Relaxed structures: F-43m GaAs(110) on R-3m CaCN2(11-20)

4 cells of GaAs(110) on 3 of CaCN2(11-20), with [1-11] along [4-40-1]; the film is strained by +4.2% and +0.1% in the plane and −1.1% along its normal. The learned potential PET-MAD placed the film on the substrate, for up to three pairs of terminations. DFT then relaxed up to 6 Å on each side of the interface, with the rest of the substrate held and the rest of the film rigid, and the same atoms of each slab alone.

The interface (48 As, 30 C, 30 Ca, 48 Ga and 60 N atoms), relaxed in r2SCAN+rVV10:
216
Lattice="-7.8787 5.8386 0 -8.258 -5.8386 0 0 0 56" pbc="T T F"
N -14.466 -0.651 7.645
N -9.087 -0.651 7.645
N -3.708 -0.651 7.645
C -13.43 0.005 7.618
C -8.051 0.005 7.618
C -2.672 0.005 7.618
N -12.392 0.66 7.625
N -7.013 0.66 7.625
N -1.634 0.66 7.625
Ca -9.496 -2.913 7.766
Ca -11.996 2.926 7.766
Ca -6.617 2.926 7.766
Ca -16.126 0.003 9.33
Ca -10.747 0.003 9.33
Ca -5.368 0.003 9.33
N -11.076 -2.415 9.448
N -5.697 -2.415 9.448
N -8.197 3.424 9.448
N -7.929 -3.416 9.459
C -12.192 -2.915 9.461
C -6.813 -2.915 9.461
N -10.429 2.423 9.459
N -5.05 2.423 9.459
C -9.313 2.923 9.461
C -13.446 0.002 11.248
C -8.067 0.002 11.248
C -2.688 0.002 11.248
N -12.315 0.48 11.246
N -6.936 0.48 11.246
N -1.557 0.48 11.246
Ca -9.504 -2.918 11.302
N -14.577 -0.477 11.257
N -9.198 -0.477 11.257
N -3.819 -0.477 11.257
Ca -12.004 2.921 11.302
Ca -6.625 2.921 11.302
N -7.949 -3.403 13.112
C -6.818 -2.919 13.112
N -11.066 -2.435 13.112
N -5.688 -2.435 13.112
Ca -10.758 0 13.112
Ca -5.379 0 13.112
Ca 0 0 13.112
N -10.449 2.435 13.112
N -5.07 2.435 13.112
C -9.318 2.919 13.112
C -3.939 2.919 13.112
N -8.187 3.404 13.112
Ca -9.508 -2.919 14.945
Ca -4.129 -2.919 14.945
N -14.578 -0.484 14.945
N -9.199 -0.484 14.945
N -3.82 -0.484 14.945
C -13.447 0 14.945
C -8.068 0 14.945
C -2.689 0 14.945
N -12.316 0.484 14.945
N -6.938 0.484 14.945
N -1.559 0.484 14.945
Ca -6.629 2.919 14.945
N -7.949 -3.403 16.779
C -6.818 -2.919 16.779
N -11.066 -2.435 16.779
N -5.688 -2.435 16.779
Ca -10.758 0 16.779
Ca -5.379 0 16.779
Ca 0 0 16.779
N -10.449 2.435 16.779
N -5.07 2.435 16.779
C -9.318 2.919 16.779
C -3.939 2.919 16.779
N -8.187 3.404 16.779
Ca -9.508 -2.919 18.612
Ca -4.129 -2.919 18.612
N -14.578 -0.484 18.612
N -9.199 -0.484 18.612
N -3.82 -0.484 18.612
C -13.447 0 18.612
C -8.068 0 18.612
C -2.689 0 18.612
N -12.316 0.484 18.612
N -6.938 0.484 18.612
N -1.559 0.484 18.612
Ca -6.629 2.919 18.612
N -7.944 -3.383 20.344
N -5.019 2.382 20.339
Ca -8.251 -5.821 20.395
C -12.175 -2.924 20.401
C -6.809 -2.929 20.44
Ca -5.354 -0.038 20.446
N -8.2 3.412 20.402
N -5.669 -2.476 20.542
N -11.069 -2.391 20.464
Ca -10.737 0.036 20.456
C -9.333 2.947 20.488
N -10.47 2.482 20.572
N -14.402 -0.508 22.078
N -1.616 0.508 22.248
Ca -6.532 2.933 22.179
Ca -9.517 -2.911 22.257
N -9.161 -0.48 22.29
C -13.289 -0.026 22.253
C -8.036 0.012 22.273
C -2.728 -0.012 22.325
N -6.913 0.504 22.26
N -3.842 -0.526 22.392
N -12.173 0.46 22.429
Ca -12.026 2.902 22.475
N -7.501 -3.505 23.293
N -4.69 2.524 23.652
N -8.203 3.601 23.731
Ca -15.967 0.056 23.812
C -6.752 -2.849 23.971
C -9.267 3.118 24.023
C -11.915 -2.872 24.081
Ca -5.451 0.105 24.122
Ca -10.555 0.011 24.186
N -10.358 2.606 24.36
N -10.813 -2.442 24.526
N -5.947 -2.229 24.703
As -8.141 0.934 26.227
As -12.323 0.931 26.34
As -8.334 -4.585 26.378
Ga -10.422 -3.303 26.379
Ga -10.265 2.282 26.426
Ga -6.21 -3.241 26.493
As -4.091 1.002 26.471
Ga -6.15 2.2 26.869
As -10.08 4.009 28.238
As -10.307 -1.768 28.309
Ga -8.244 -0.359 28.314
Ga -8.101 5.571 28.283
As -6.225 -1.758 28.408
Ga -4.172 -0.38 28.446
Ga -12.295 -0.344 28.375
As -6.114 4.09 28.369
As -8.384 -4.73 30.324
Ga -10.351 -3.256 30.297
Ga -6.337 -3.292 30.328
As -12.215 1.124 30.336
As -8.192 1.1 30.308
Ga -6.161 2.55 30.334
Ga -10.16 2.576 30.282
As -4.132 1.137 30.359
As -10.298 -1.804 32.29
As -6.264 -1.804 32.29
Ga -12.286 -0.356 32.29
Ga -8.252 -0.356 32.29
Ga -4.218 -0.356 32.29
As -10.108 4.035 32.29
As -6.074 4.035 32.29
Ga -8.062 5.482 32.29
As -8.376 -4.723 34.265
Ga -10.364 -3.276 34.265
Ga -6.33 -3.276 34.265
As -12.22 1.116 34.265
As -8.186 1.116 34.265
As -4.152 1.116 34.265
Ga -10.174 2.563 34.265
Ga -6.14 2.563 34.265
As -10.298 -1.804 36.239
As -6.264 -1.804 36.239
Ga -12.286 -0.356 36.239
Ga -8.252 -0.356 36.239
Ga -4.218 -0.356 36.239
As -10.108 4.035 36.239
As -6.074 4.035 36.239
Ga -8.062 5.482 36.239
As -8.376 -4.723 38.214
Ga -10.364 -3.276 38.214
Ga -6.33 -3.276 38.214
As -12.22 1.116 38.214
As -8.186 1.116 38.214
As -4.152 1.116 38.214
Ga -10.174 2.563 38.214
Ga -6.14 2.563 38.214
As -10.298 -1.804 40.189
As -6.264 -1.804 40.189
Ga -12.286 -0.356 40.189
Ga -8.252 -0.356 40.189
Ga -4.218 -0.356 40.189
As -10.108 4.035 40.189
As -6.074 4.035 40.189
Ga -8.062 5.482 40.189
As -8.376 -4.723 42.164
Ga -10.364 -3.276 42.164
Ga -6.33 -3.276 42.164
As -12.22 1.116 42.164
As -8.186 1.116 42.164
As -4.152 1.116 42.164
Ga -10.174 2.563 42.164
Ga -6.14 2.563 42.164
As -10.296 -1.828 44.148
As -6.262 -1.828 44.148
Ga -12.285 -0.369 44.125
Ga -8.251 -0.369 44.125
Ga -4.217 -0.369 44.125
As -10.106 4.011 44.148
As -6.072 4.011 44.148
Ga -8.061 5.469 44.125
As -8.37 -4.707 46.105
As -12.215 1.132 46.105
As -8.181 1.132 46.105
As -4.146 1.132 46.105
Ga -10.357 -3.263 46.186
Ga -6.323 -3.263 46.186
Ga -10.168 2.576 46.186
Ga -6.133 2.576 46.186
Ga -12.297 -0.759 47.631
Ga -8.262 -0.759 47.631
Ga -4.228 -0.759 47.631
Ga -8.073 5.08 47.631
As -10.289 -1.955 48.289
As -6.255 -1.955 48.289
As -10.1 3.884 48.289
As -6.066 3.884 48.289

The strained slab of F-43m GaAs(110) alone (48 As and 48 Ga atoms), relaxed in r2SCAN+rVV10:
96
Lattice="-7.8787 5.8386 0 -8.258 -5.8386 0 0 0 35.84" pbc="T T F"
As -8.396 -4.896 6.858
As -12.24 0.942 6.857
As -8.207 0.942 6.857
As -4.173 0.942 6.858
Ga -10.404 -3.698 7.516
Ga -6.369 -3.698 7.517
Ga -10.214 2.141 7.516
Ga -6.18 2.141 7.517
As -10.322 -1.808 9.042
As -6.288 -1.808 9.042
Ga -12.309 -0.362 8.961
Ga -8.275 -0.362 8.961
Ga -4.24 -0.362 8.961
As -10.133 4.031 9.042
As -6.098 4.031 9.042
Ga -8.085 5.476 8.961
As -8.403 -4.762 10.998
Ga -10.393 -3.304 11.021
Ga -6.358 -3.304 11.022
As -12.248 1.076 10.998
As -8.214 1.076 10.998
As -4.18 1.076 10.998
Ga -10.203 2.535 11.021
Ga -6.169 2.535 11.022
As -10.327 -1.822 12.983
As -6.293 -1.822 12.983
Ga -12.316 -0.375 12.983
Ga -8.282 -0.375 12.983
Ga -4.247 -0.375 12.983
As -10.138 4.017 12.983
As -6.104 4.017 12.983
Ga -8.092 5.464 12.983
As -8.405 -4.741 14.958
Ga -10.394 -3.294 14.958
Ga -6.359 -3.294 14.958
As -12.25 1.097 14.958
As -8.216 1.097 14.958
As -4.181 1.097 14.958
Ga -10.204 2.545 14.958
Ga -6.17 2.545 14.958
As -10.327 -1.822 16.933
As -6.293 -1.822 16.933
Ga -12.316 -0.375 16.933
Ga -8.282 -0.375 16.933
Ga -4.247 -0.375 16.933
As -10.138 4.017 16.933
As -6.104 4.017 16.933
Ga -8.092 5.464 16.933
As -8.405 -4.741 18.908
Ga -10.394 -3.294 18.908
Ga -6.359 -3.294 18.908
As -12.25 1.097 18.908
As -8.216 1.097 18.908
As -4.181 1.097 18.908
Ga -10.204 2.545 18.908
Ga -6.17 2.545 18.908
As -10.327 -1.822 20.883
As -6.293 -1.822 20.883
Ga -12.316 -0.375 20.883
Ga -8.282 -0.375 20.883
Ga -4.247 -0.375 20.883
As -10.138 4.017 20.883
As -6.104 4.017 20.883
Ga -8.092 5.464 20.883
As -8.405 -4.741 22.857
Ga -10.394 -3.294 22.857
Ga -6.359 -3.294 22.857
As -12.25 1.097 22.857
As -8.216 1.097 22.857
As -4.181 1.097 22.857
Ga -10.204 2.545 22.857
Ga -6.17 2.545 22.857
As -10.326 -1.846 24.842
As -6.292 -1.846 24.842
Ga -12.315 -0.388 24.819
Ga -8.281 -0.388 24.819
Ga -4.246 -0.388 24.819
As -10.136 3.992 24.842
As -6.102 3.992 24.842
Ga -8.091 5.451 24.819
As -8.4 -4.725 26.799
As -12.245 1.114 26.799
As -8.21 1.114 26.799
As -4.176 1.114 26.799
Ga -10.387 -3.281 26.879
Ga -6.353 -3.281 26.879
Ga -10.197 2.557 26.879
Ga -6.163 2.557 26.879
Ga -12.326 -0.777 28.325
Ga -8.292 -0.777 28.325
Ga -4.258 -0.777 28.325
Ga -8.102 5.062 28.325
As -10.319 -1.973 28.983
As -6.285 -1.973 28.983
As -10.129 3.865 28.983
As -6.095 3.865 28.983
